Relaxed structures from a DFT study of the Σ17 (223)[1-10] symmetric tilt grain boundary in CsCl-type NiAl

They can include metastable forms and reference structures, such as a clean host or a free molecule. Learned potentials proposed many of the starting structures, and made any amorphous part.

One form of the boundary (34 Al and 34 Ni atoms), relaxed in r2SCAN:
68
Lattice="4.05 0 0 -2.025 8.3492 0 0 0 24.2375" pbc="T T T"
Ni 0 3.566 0.16
Al 0 6.017 0.623
Ni 2.025 0.113 0.91
Al 2.025 2.548 1.103
Ni 2.025 5.031 1.702
Al 2.025 7.484 2.003
Ni 0 1.603 2.223
Al 0 4.059 2.644
Ni 0 6.496 3.056
Al 2.025 0.585 3.328
Ni 2.025 2.966 3.405
Al 2.025 5.429 4.218
Ni 2.025 7.955 4.437
Al 0 2.179 4.666
Al 0 7.063 5.481
Ni 2.025 1.129 5.698
Ni 2.025 3.552 5.697
Al 0 4.6 6.452
Ni 2.025 5.949 6.787
Al 0 0.008 6.921
Ni 0 2.339 7.036
Al 2.025 3.303 7.957
Ni 2.025 0.855 8.219
Al 0 6.669 8.305
Ni 0 4.197 8.984
Al 0 1.764 9.335
Ni 2.025 7.661 9.329
Al 2.025 5.275 9.812
Ni 2.025 2.809 10.333
Al 2.025 0.325 10.582
Ni 0 6.228 10.773
Al 0 3.785 11.358
Ni 0 1.368 11.73
Al 2.025 7.248 11.882
Ni 2.025 4.783 12.279
Al 2.025 2.333 12.742
Ni 0 8.236 13.029
Al 0 5.801 13.222
Ni 0 3.318 13.821
Al 0 0.865 14.122
Ni 2.025 6.746 14.342
Al 2.025 4.29 14.763
Ni 2.025 1.854 15.175
Al 0 7.764 15.447
Ni 0 5.383 15.524
Al 0 2.921 16.337
Ni 0 0.395 16.556
Al 2.025 6.17 16.784
Al 2.025 1.286 17.599
Ni 0 4.797 17.816
Ni 0 7.22 17.817
Al 2.025 3.749 18.571
Ni 0 2.4 18.905
Al 2.025 8.341 19.04
Ni 2.025 6.01 19.154
Al 0 5.046 20.076
Ni 0 7.495 20.338
Al 2.025 1.68 20.424
Ni 2.025 4.152 21.103
Ni 0 0.688 21.448
Al 2.025 6.586 21.453
Al 0 3.074 21.93
Ni 0 5.54 22.452
Al 0 8.024 22.701
Ni 2.025 2.121 22.892
Al 2.025 4.564 23.476
Ni 2.025 6.981 23.849
Al 0 1.101 24

One form of the boundary (34 Al and 34 Ni atoms), relaxed in r2SCAN:
68
Lattice="4.05 0 0 -2.025 8.3492 0 0 0 24.2526" pbc="T T T"
Al 1.012 7.61 0.055
Ni 3.037 1.715 0.572
Al -1.012 4.175 0.8
Ni -1.012 6.634 1.029
Al 1.012 0.74 1.546
Ni 1.012 3.144 1.962
Al 1.012 5.61 2.101
Ni 1.012 8.088 2.489
Al 3.037 2.183 3.017
Ni -1.012 4.62 3.215
Al -1.012 7.075 3.422
Ni 1.012 1.209 4.068
Al 1.012 3.605 4.396
Ni 1.012 6.093 4.496
Al 3.037 0.233 4.995
Ni 3.037 2.617 5.556
Al -1.012 5.079 5.562
Ni -1.012 7.519 5.685
Al 1.012 1.491 6.864
Ni 1.012 4.069 6.864
Al 1.012 6.594 6.864
Ni -1.012 7.519 8.042
Ni 3.037 2.617 8.171
Al -1.012 5.079 8.165
Al 3.037 0.233 8.733
Ni 1.012 6.093 9.231
Al 1.012 3.605 9.332
Ni 1.012 1.209 9.659
Al -1.012 7.075 10.305
Ni -1.012 4.62 10.513
Al 3.037 2.183 10.711
Ni 1.012 8.088 11.239
Al 1.012 5.61 11.626
Ni 1.012 3.144 11.765
Al 1.012 0.74 12.181
Ni -1.012 6.634 12.698
Al -1.012 4.175 12.927
Ni 3.037 1.715 13.156
Al 1.012 7.61 13.672
Ni 1.012 5.205 14.088
Al 1.012 2.739 14.227
Ni 1.012 0.261 14.615
Al -1.012 6.167 15.143
Ni 3.037 3.729 15.341
Al 3.037 1.275 15.548
Ni 1.012 7.141 16.194
Al 1.012 4.744 16.522
Ni 1.012 2.256 16.623
Al -1.012 8.117 17.121
Al 3.037 3.27 17.688
Ni -1.012 5.732 17.683
Ni 3.037 0.83 17.811
Al 1.012 1.755 18.99
Ni 1.012 4.28 18.99
Al 1.012 6.858 18.99
Ni 3.037 0.83 20.169
Al 3.037 3.27 20.292
Ni -1.012 5.732 20.297
Al -1.012 8.117 20.859
Ni 1.012 2.256 21.357
Al 1.012 4.744 21.458
Ni 1.012 7.141 21.785
Al 3.037 1.275 22.431
Ni 3.037 3.729 22.639
Al -1.012 6.167 22.837
Ni 1.012 0.261 23.365
Al 1.012 2.739 23.753
Ni 1.012 5.205 23.891

One form of the boundary (74 Al and 74 Ni atoms), relaxed in r2SCAN:
148
Lattice="8.0999 0 0 2.025 8.3492 0 0 0 26.3851" pbc="T T T"
Al 7.111 0.75 0.132
Al 3.063 0.751 0.124
Ni 7.113 3.21 0.446
Ni 3.056 3.227 0.469
Al 7.113 5.661 0.938
Al 3.06 5.666 0.965
Ni 3.066 8.113 1.261
Ni 7.105 8.085 1.269
Al 1.032 2.211 1.446
Al 5.088 2.195 1.411
Ni 5.095 4.677 1.964
Ni 9.127 4.673 1.974
Al 5.073 7.099 2.374
Al 9.152 7.109 2.377
Ni 3.048 1.226 2.501
Ni 7.119 1.219 2.537
Al 3.054 3.723 2.948
Al 7.121 3.7 2.91
Ni 7.098 6.137 3.456
Ni 3.096 6.113 3.552
Al 1.037 0.194 3.69
Al 5.079 0.209 3.664
Ni 5.07 2.662 3.679
Ni 1.053 2.624 3.794
Al 9.084 5.158 4.473
Al 5.197 4.996 4.585
Al 3.137 1.703 4.821
Al 7.004 1.825 4.847
Ni 5.092 7.537 4.805
Ni 9.114 7.646 4.806
Ni 3.023 4.191 5.428
Ni 5.051 0.585 6.102
Ni 1.027 0.712 6.08
Ni 5.051 2.998 6.066
Al 1.024 3.062 6.078
Al 7.107 6.54 6.077
Al 3.018 6.594 6.083
Ni 7.1 4.136 6.745
Al 3.107 1.733 7.31
Al 6.996 1.663 7.33
Ni 5.037 7.542 7.363
Ni 9.117 7.553 7.379
Al 4.92 4.977 7.549
Al 9.146 5.108 7.697
Ni 0.974 2.584 8.36
Ni 5.052 2.604 8.439
Al 5.039 0.142 8.506
Al 1.004 0.165 8.476
Ni 7.026 6.054 8.612
Ni 3.029 6.1 8.696
Al 3.004 3.652 9.224
Al 7.068 3.665 9.214
Ni 3.014 1.181 9.631
Ni 7.077 1.166 9.648
Al 9.076 7.049 9.793
Al 5.05 7.06 9.784
Ni 5.024 4.632 10.153
Ni 9.099 4.612 10.198
Al 0.991 2.153 10.713
Al 5.042 2.154 10.725
Ni 3.009 8.049 10.885
Ni 7.071 8.051 10.915
Al 3.016 5.614 11.208
Al 7.058 5.608 11.194
Ni 3.014 3.162 11.691
Ni 7.069 3.167 11.694
Al 3.012 0.699 12.026
Al 7.067 0.698 12.037
Ni 5.036 6.583 12.199
Ni 9.086 6.577 12.208
Al 9.088 4.142 12.678
Al 5.041 4.153 12.664
Ni 0.983 1.704 13.146
Ni 5.043 1.725 13.143
Al 3.014 7.599 13.324
Al 7.062 7.599 13.317
Ni 3.012 5.139 13.638
Ni 7.068 5.122 13.661
Al 3.012 2.688 14.131
Al 7.065 2.683 14.158
Ni 7.059 0.236 14.454
Ni 3.02 0.264 14.461
Al 9.093 6.138 14.638
Al 5.037 6.154 14.604
Ni 0.998 3.676 15.166
Ni 5.03 3.672 15.156
Al 0.973 1.24 15.57
Al 5.052 1.251 15.567
Ni 3.006 7.13 15.73
Ni 7.077 7.123 15.693
Al 3.004 4.649 16.103
Al 7.071 4.627 16.141
Ni 3.027 2.212 16.648
Ni 7.029 2.236 16.745
Ni 5.055 5.687 16.872
Al 5.046 8.141 16.856
Al 9.088 8.155 16.882
Ni 9.072 5.725 16.987
Al 1.041 3.191 17.665
Al 4.928 3.353 17.777
Ni 1.011 0.703 17.998
Ni 5.033 0.813 17.997
Al 3.121 6.524 18.039
Al 6.988 6.647 18.013
Ni 7.102 4.158 18.62
Al 3.018 1.809 19.269
Al 7.107 1.756 19.276
Al 9.101 5.287 19.27
Ni 5.074 5.351 19.258
Ni 9.098 7.638 19.272
Ni 5.074 7.764 19.295
Ni 3.025 4.213 19.937
Al 7.018 6.616 20.503
Al 3.129 6.686 20.522
Ni 1.008 0.796 20.571
Ni 5.088 0.807 20.556
Al 5.205 3.372 20.742
Al 0.979 3.241 20.89
Ni 5.073 5.745 21.631
Ni 9.151 5.766 21.552
Al 5.085 8.207 21.699
Al 9.121 8.184 21.669
Ni 3.099 2.295 21.805
Ni 7.096 2.249 21.889
Al 3.057 4.684 22.406
Al 7.121 4.697 22.417
Ni 3.048 7.183 22.841
Ni 7.111 7.168 22.824
Al 1.049 1.3 22.986
Al 5.075 1.289 22.977
Ni 5.101 3.717 23.346
Ni 1.026 3.737 23.391
Al 5.083 6.195 23.917
Al 9.133 6.196 23.906
Ni 3.054 0.298 24.108
Ni 7.116 0.3 24.078
Al 3.067 2.742 24.386
Al 7.109 2.735 24.4
Ni 3.056 5.182 24.886
Ni 7.111 5.188 24.884
Al 3.058 7.651 25.23
Al 7.113 7.651 25.218
Ni 1.039 1.772 25.401
Ni 5.089 1.766 25.391
Al 1.036 4.207 25.87
Al 5.084 4.196 25.856
Ni 5.082 6.624 26.336
Ni 9.142 6.646 26.339

One form of the boundary (36 Al and 36 Ni atoms), relaxed in r2SCAN:
72
Lattice="4.05 0 0 -2.025 8.3492 0 0 0 25.8461" pbc="T T T"
Ni 2.025 6.339 0.065
Al 0 0.421 0.547
Ni 0 2.849 1.045
Al 0 5.31 1.179
Ni 0 7.785 1.514
Al 2.025 1.863 2.019
Ni 2.025 4.308 2.351
Al 2.025 6.76 2.453
Ni 0 0.915 3.049
Al 0 3.35 3.462
Ni 0 5.788 3.494
Al 0 8.258 4.113
Ni 2.025 2.357 4.523
Ni 2.025 7.268 4.68
Al 2.025 4.853 4.888
Al 0 1.22 5.644
Ni 0 6.249 5.798
Ni 0 3.696 5.863
Al 2.025 6.851 6.928
Ni 2.025 0.134 7.019
Al 2.025 2.637 6.975
Al 0 5.339 7.937
Ni 0 2.976 8.313
Al 0 0.553 8.529
Ni 2.025 6.393 9.205
Al 2.025 4.013 9.339
Ni 2.025 1.571 9.416
Al 0 7.474 9.899
Ni 0 5.02 10.412
Al 0 2.52 10.641
Ni 0 0.046 10.977
Al 2.025 5.957 11.526
Ni 2.025 3.521 11.73
Al 2.025 1.053 11.977
Ni 0 6.97 12.458
Al 0 4.504 12.829
Ni 0 2.01 12.988
Al 2.025 7.928 13.47
Ni 2.025 5.5 13.968
Al 2.025 3.039 14.102
Ni 2.025 0.564 14.437
Al 0 6.486 14.942
Ni 0 4.041 15.274
Al 0 1.589 15.376
Ni 2.025 7.435 15.972
Ni 2.025 2.562 16.417
Al 2.025 4.999 16.385
Al 2.025 0.092 17.036
Ni 0 5.992 17.446
Ni 0 1.082 17.603
Al 0 3.496 17.811
Al 2.025 7.129 18.567
Ni 2.025 2.1 18.721
Ni 2.025 4.653 18.786
Al 0 1.498 19.851
Al 0 5.712 19.898
Ni 0 8.215 19.942
Al 2.025 3.01 20.86
Ni 2.025 5.373 21.236
Al 2.025 7.796 21.453
Ni 0 1.956 22.128
Al 0 4.336 22.262
Ni 0 6.778 22.339
Al 2.025 0.876 22.822
Ni 2.025 3.33 23.335
Al 2.025 5.829 23.564
Ni 2.025 8.303 23.9
Al 0 2.392 24.449
Ni 0 4.828 24.653
Al 0 7.296 24.9
Ni 2.025 1.379 25.381
Al 2.025 3.845 25.752

The cleaved cell (34 Al and 34 Ni atoms), relaxed in r2SCAN:
68
Lattice="4.05 0 0 -2.025 8.3492 0 0 0 37.2375" pbc="T T F"
Ni 2.028 0.747 6.753
Al 0.003 6.741 6.827
Ni 0.003 4.286 7.331
Al 0.003 1.838 7.475
Ni 2.028 7.752 7.839
Al 2.028 5.275 8.049
Ni 2.028 2.843 8.482
Al 2.028 0.381 8.994
Ni 0.003 6.253 9.2
Al 0.003 3.782 9.617
Ni 0.003 1.385 10.005
Al 2.028 7.268 10.251
Ni 2.028 4.813 10.518
Al 2.028 2.366 10.995
Ni 0.003 8.254 11.396
Al 0.003 5.792 11.56
Ni 0.003 3.31 12.103
Al 0.003 0.888 12.425
Ni 2.028 6.764 12.681
Al 2.028 4.302 13.033
Ni 2.028 1.865 13.47
Ni 0.003 5.383 13.84
Al 0.003 7.773 13.778
Al 0.003 2.943 14.636
Ni 0.003 0.419 14.867
Al 2.028 6.168 15.103
Al 2.028 1.31 15.908
Ni 0.003 4.817 16.133
Ni 0.003 7.24 16.13
Al 2.028 3.766 16.891
Ni 0.003 2.415 17.203
Al 0.003 0.011 17.354
Ni 2.028 6.027 17.472
Al 0.003 5.05 18.394
Ni 0.003 7.509 18.641
Al 2.028 1.699 18.748
Ni 2.028 4.165 19.428
Ni 0.003 0.705 19.767
Al 2.028 6.601 19.762
Al 0.003 3.087 20.268
Ni 0.003 5.557 20.762
Al 0.003 8.043 21.005
Ni 2.028 2.133 21.242
Al 2.028 4.571 21.796
Ni 2.028 6.988 22.14
Al 0.003 1.123 22.337
Ni 0.003 3.579 22.737
Al 0.003 6.041 23.16
Ni 2.028 0.146 23.432
Al 2.028 2.583 23.719
Ni 2.028 5.054 24.231
Al 2.028 7.518 24.513
Ni 0.003 1.641 24.83
Al 0.003 4.086 25.188
Ni 0.003 6.541 25.575
Al 2.028 0.622 25.836
Ni 2.028 3.033 26.077
Al 2.028 5.412 26.693
Ni 2.028 7.989 26.924
Al 0.003 2.278 27.268
Al 0.003 7.063 28.037
Ni 2.028 1.144 28.161
Ni 2.028 3.583 28.54
Ni 2.028 6.056 28.926
Al 0.003 4.667 29.209
Al 0.003 0.05 29.359
Ni 0.003 2.315 29.601
Al 2.028 2.04 30.484

The cleaved cell (34 Al and 34 Ni atoms), relaxed in r2SCAN:
68
Lattice="4.05 0 0 -2.025 8.3492 0 0 0 37.2375" pbc="T T F"
Al 2.028 3.31 7.017
Ni 2.028 0.795 7.468
Al 0.003 6.706 7.58
Ni 0.003 4.263 8.004
Al 0.003 1.817 8.188
Ni 2.028 7.755 8.615
Al 2.028 5.305 8.905
Ni 2.028 2.823 9.373
Al 2.028 0.369 9.747
Ni 0.003 6.27 9.984
Al 0.003 3.802 10.386
Ni 0.003 1.385 10.716
Al 2.028 7.265 11.037
Ni 2.028 4.793 11.372
Al 2.028 2.333 11.796
Ni 0.003 8.22 12.163
Al 0.003 5.78 12.347
Ni 0.003 3.305 12.873
Al 0.003 0.868 13.178
Ni 2.028 6.744 13.469
Al 2.028 4.269 13.848
Ni 2.028 1.833 14.237
Ni 0.003 5.362 14.625
Al 0.003 7.749 14.554
Al 0.003 2.902 15.41
Ni 0.003 0.381 15.63
Al 2.028 6.146 15.883
Al 2.028 1.275 16.678
Ni 0.003 4.774 16.904
Ni 0.003 7.204 16.91
Al 2.028 3.73 17.664
Ni 0.003 2.383 18.003
Al 2.028 8.324 18.123
Ni 2.028 5.991 18.244
Al 0.003 5.027 19.162
Ni 0.003 7.477 19.42
Al 2.028 1.663 19.519
Ni 2.028 4.132 20.199
Ni 0.003 0.676 20.531
Al 2.028 6.573 20.534
Al 0.003 3.056 21.018
Ni 0.003 5.527 21.532
Al 0.003 8.018 21.776
Ni 2.028 2.114 22.01
Al 2.028 4.553 22.562
Ni 2.028 6.971 22.915
Al 0.003 1.1 23.097
Ni 0.003 3.557 23.48
Al 0.003 6.023 23.927
Ni 2.028 0.137 24.204
Al 2.028 2.566 24.484
Ni 2.028 5.038 24.997
Al 2.028 7.502 25.279
Ni 0.003 1.613 25.576
Al 0.003 4.061 25.934
Ni 0.003 6.522 26.339
Al 2.028 0.613 26.653
Ni 2.028 3.023 26.837
Al 2.028 5.382 27.449
Ni 2.028 7.922 27.67
Al 0.003 2.213 27.984
Al 0.003 7.071 28.793
Ni 2.028 1.14 29.065
Ni 2.028 3.551 29.311
Ni 2.028 6.039 29.666
Al 0.003 4.696 29.947
Al 0.003 0.057 30.071
Ni 0.003 2.353 30.22
